Relaxed crystal structures

ZnTa2N4 (P-3m1), relaxed in r2SCAN:
{"group": "P-3m1", "cell": {"a": 3.155, "c": 10.769}, "sites": [["Zn", "1a", 0, 0, 0], ["Ta", "2d", "1/3", "2/3", 0.2804], ["N", "2c", 0, 0, 0.1673], ["N", "2d", "1/3", "2/3", 0.6402]]}

ZnTa2N4 (Pnma), relaxed in r2SCAN:
{"group": "Pnma", "cell": {"a": 10.347, "b": 6.167, "c": 5.096}, "sites": [["Ta", "4a", 0, 0, 0], ["Ta", "4c", 0.2834, 0.25, 0.9694], ["Zn", "4c", 0.1006, 0.25, 0.4479], ["N", "4c", 0.0948, 0.25, 0.8199], ["N", "4c", 0.4224, 0.25, 0.2611], ["N", "8d", 0.163, 0.9913, 0.2462]]}

ZnTa2N4 (R-3), relaxed in r2SCAN:
{"group": "R-3", "cell": {"a": 14.829, "c": 9.979}, "sites": [["Zn", "18f", 0.2118, 0.1895, 0.2495], ["Ta", "18f", 0.0212, 0.2145, 0.0825], ["Ta", "18f", 0.0212, 0.2146, 0.4173], ["N", "18f", 0.0869, 0.2123, 0.2503], ["N", "18f", 0.3344, 0.3348, 0.2507], ["N", "18f", 0.213, 0.1172, 0.422], ["N", "18f", 0.2108, 0.1164, 0.0775]]}

ZnTa2N4 (P4122), relaxed in r2SCAN:
{"group": "P4_122", "cell": {"a": 6.185, "c": 8.688}, "sites": [["Zn", "4a", 0, 0.2346, 0], ["Ta", "4b", 0.5, 0.2242, 0], ["Ta", "4c", 0.2576, 0.2576, 0.375], ["N", "8d", 0.9916, 0.7406, 0.2443], ["N", "8d", 0.5085, 0.2635, 0.2375]]}

ZnTa2N4 (P63mc), relaxed in r2SCAN:
{"group": "P6_3mc", "cell": {"a": 6.176, "c": 9.909}, "sites": [["Ta", "6c", 0.1712, 0.8288, 0.255], ["Ta", "2b", "1/3", "2/3", 0.5351], ["Zn", "2b", "1/3", "2/3", 0.9334], ["Zn", "2a", 0, 0, 0.5341], ["N", "2a", 0, 0, 0.3461], ["N", "2b", "1/3", "2/3", 0.1391], ["N", "6c", 0.4824, 0.5176, 0.3742], ["N", "6c", 0.1678, 0.8322, 0.6336]]}

ZnTa2N4 (Pmn21), relaxed in r2SCAN:
{"group": "Pmn2_1", "cell": {"a": 3.099, "b": 10.173, "c": 5.188}, "sites": [["Zn", "2a", 0, 0.2253, 0], ["Ta", "2a", 0, 0.3979, 0.4254], ["Ta", "2a", 0, 0.892, 0.9672], ["N", "2a", 0, 0.0411, 0.2176], ["N", "2a", 0, 0.2099, 0.6334], ["N", "2a", 0, 0.5319, 0.134], ["N", "2a", 0, 0.7114, 0.7256]]}

ZnTa2N4 (I-42d), relaxed in r2SCAN:
{"group": "I-42d", "cell": {"a": 6.201, "c": 8.683}, "sites": [["Zn", "4a", 0, 0, 0], ["Ta", "8d", 0.4715, 0.25, 0.125], ["N", "16e", -0.0019, 0.7291, 0.8641]]}

ZnTa2N4 (P41212), relaxed in r2SCAN:
{"group": "P4_12_12", "cell": {"a": 6.185, "c": 8.726}, "sites": [["Zn", "4a", 0.7481, 0.7481, 0], ["Ta", "8b", 0.2505, 0.0187, 0.1292], ["N", "8b", 0.0214, 0.2489, 0.1121], ["N", "8b", 0.4795, 0.2492, 0.1155]]}

ZnTa2N4 (P212121), relaxed in r2SCAN:
{"group": "P2_12_12_1", "cell": {"a": 6.206, "b": 6.206, "c": 8.689}, "sites": [["Zn", "4a", 0.4948, 0.7534, 0.125], ["Ta", "4a", 0.0279, 0.0123, 0.2535], ["Ta", "4a", 0.765, 0.2222, 0.9982], ["N", "4a", 0.7763, 0.2445, 0.2383], ["N", "4a", 0.2357, 0.2481, 0.2396], ["N", "4a", 0.0007, 0.015, 0.0129], ["N", "4a", -0.0025, 0.4744, 0.0097]]}

ZnTa2N4 (Ima2), relaxed in r2SCAN:
{"group": "Ima2", "cell": {"a": 6.197, "b": 8.809, "c": 6.138}, "sites": [["Zn", "4b", 0.25, 0.1315, 0], ["Ta", "4a", 0, 0, 0.4773], ["Ta", "4b", 0.25, 0.7266, 0.2565], ["N", "4b", 0.25, 0.5035, 0.772], ["N", "4b", 0.25, 0.5079, 0.2341], ["N", "8c", 0.0237, 0.7359, 0.012]]}
